Relaxed crystal structures

Ba2Mg16In (R3m), relaxed in r2SCAN:
{"group": "R3m", "cell": {"a": 10.581, "c": 15.529}, "sites": [["Ba", "3a", 0, 0, 0], ["Ba", "3a", 0, 0, 0.3282], ["Mg", "3a", 0, 0, 0.5727], ["Mg", "9b", 0.1666, 0.8334, 0.4975], ["Mg", "9b", 0.1672, 0.8328, 0.1522], ["Mg", "9b", 0.1665, 0.8335, 0.8424], ["Mg", "18c", 0, 0.2922, 0.664], ["In", "3a", 0, 0, 0.7653]]}

Ra2Mg17 (R-3m), relaxed in r2SCAN:
{"group": "R-3m", "cell": {"a": 10.718, "c": 15.622}, "sites": [["Ra", "6c", 0, 0, 0.3411], ["Mg", "6c", 0, 0, 0.0974], ["Mg", "9d", 0.5, 0, 0.5], ["Mg", "18f", 0.2884, 0, 0], ["Mg", "18h", 0.5022, 0.4978, 0.1541]]}

Sr2Mg16Ga (R3m), relaxed in r2SCAN:
{"group": "R3m", "cell": {"a": 10.405, "c": 15.328}, "sites": [["Sr", "3a", 0, 0, -0.0015], ["Sr", "3a", 0, 0, 0.3333], ["Mg", "3a", 0, 0, 0.5839], ["Mg", "9b", 0.1688, 0.8312, 0.5006], ["Mg", "9b", 0.1662, 0.8338, 0.1552], ["Mg", "9b", 0.1665, 0.8335, 0.8453], ["Mg", "18c", 0.0001, 0.2969, 0.6673], ["Ga", "3a", 0, 0, 0.7732]]}

Sr2Mg17 (R-3m), no spin, relaxed in r2SCAN:
{"group": "R-3m", "cell": {"a": 10.5, "c": 15.367}, "sites": [["Sr", "6c", 0, 0, 0.3381], ["Mg", "6c", 0, 0, 0.0986], ["Mg", "9d", 0.5, 0, 0.5], ["Mg", "18f", 0.2958, 0, 0], ["Mg", "18h", 0.499, 0.501, 0.1529]]}

Sr2Mg17H (C2), no spin, relaxed in r2SCAN:
{"group": "C2", "cell": {"a": 11.805, "b": 10.513, "c": 7.98, "beta": 99.38}, "sites": [["Sr", "4c", 0.1555, 0, 0.3471], ["Mg", "2a", 0, 0.203, 0], ["Mg", "2a", 0, 0.7915, 0], ["Mg", "2b", 0, 0.4951, 0.5], ["Mg", "4c", 0.0951, 0.2415, 0.6502], ["Mg", "4c", 0.0973, 0.4977, 0.898], ["Mg", "4c", 0.0984, 0.7454, 0.6531], ["Mg", "4c", 0.1467, 0.6463, 0.2955], ["Mg", "4c", 0.1482, 0.3539, 0.2905], ["Mg", "4c", 0.1556, 0.9947, 0.8563], ["Mg", "4c", 0.2494, 0.2458, 0.9981], ["H", "2b", 0, 0.1133, 0.5]]}

Ra2Mg16Ga (R3m), relaxed in r2SCAN:
{"group": "R3m", "cell": {"a": 10.634, "c": 15.533}, "sites": [["Ra", "3a", 0, 0, 0], ["Ra", "3a", 0, 0, 0.3263], ["Mg", "3a", 0, 0, 0.5796], ["Mg", "9b", 0.168, 0.832, 0.4973], ["Mg", "9b", 0.1687, 0.8313, 0.1529], ["Mg", "9b", 0.1633, 0.8367, 0.8414], ["Mg", "18c", 0, 0.2887, 0.6641], ["Ga", "3a", 0, 0, 0.7663]]}

Ra2Mg16In (R3m), relaxed in r2SCAN:
{"group": "R3m", "cell": {"a": 10.676, "c": 15.618}, "sites": [["Ra", "3a", 0, 0, 0], ["Ra", "3a", 0, 0, 0.3234], ["Mg", "3a", 0, 0, 0.5702], ["Mg", "9b", 0.1664, 0.8336, 0.4949], ["Mg", "9b", 0.1685, 0.8315, 0.1502], ["Mg", "9b", 0.1649, 0.8351, 0.8394], ["Mg", "18c", 0, 0.2893, 0.6614], ["In", "3a", 0, 0, 0.762]]}

Sr2Mg16In (R3m), relaxed in r2SCAN:
{"group": "R3m", "cell": {"a": 10.453, "c": 15.398}, "sites": [["Sr", "3a", 0, 0, 0], ["Sr", "3a", 0, 0, 0.3306], ["Mg", "3a", 0, 0, 0.574], ["Mg", "9b", 0.1666, 0.8334, 0.4988], ["Mg", "9b", 0.1659, 0.8341, 0.1529], ["Mg", "9b", 0.1681, 0.8319, 0.844], ["Mg", "18c", 0, 0.297, 0.6652], ["In", "3a", 0, 0, 0.7684]]}
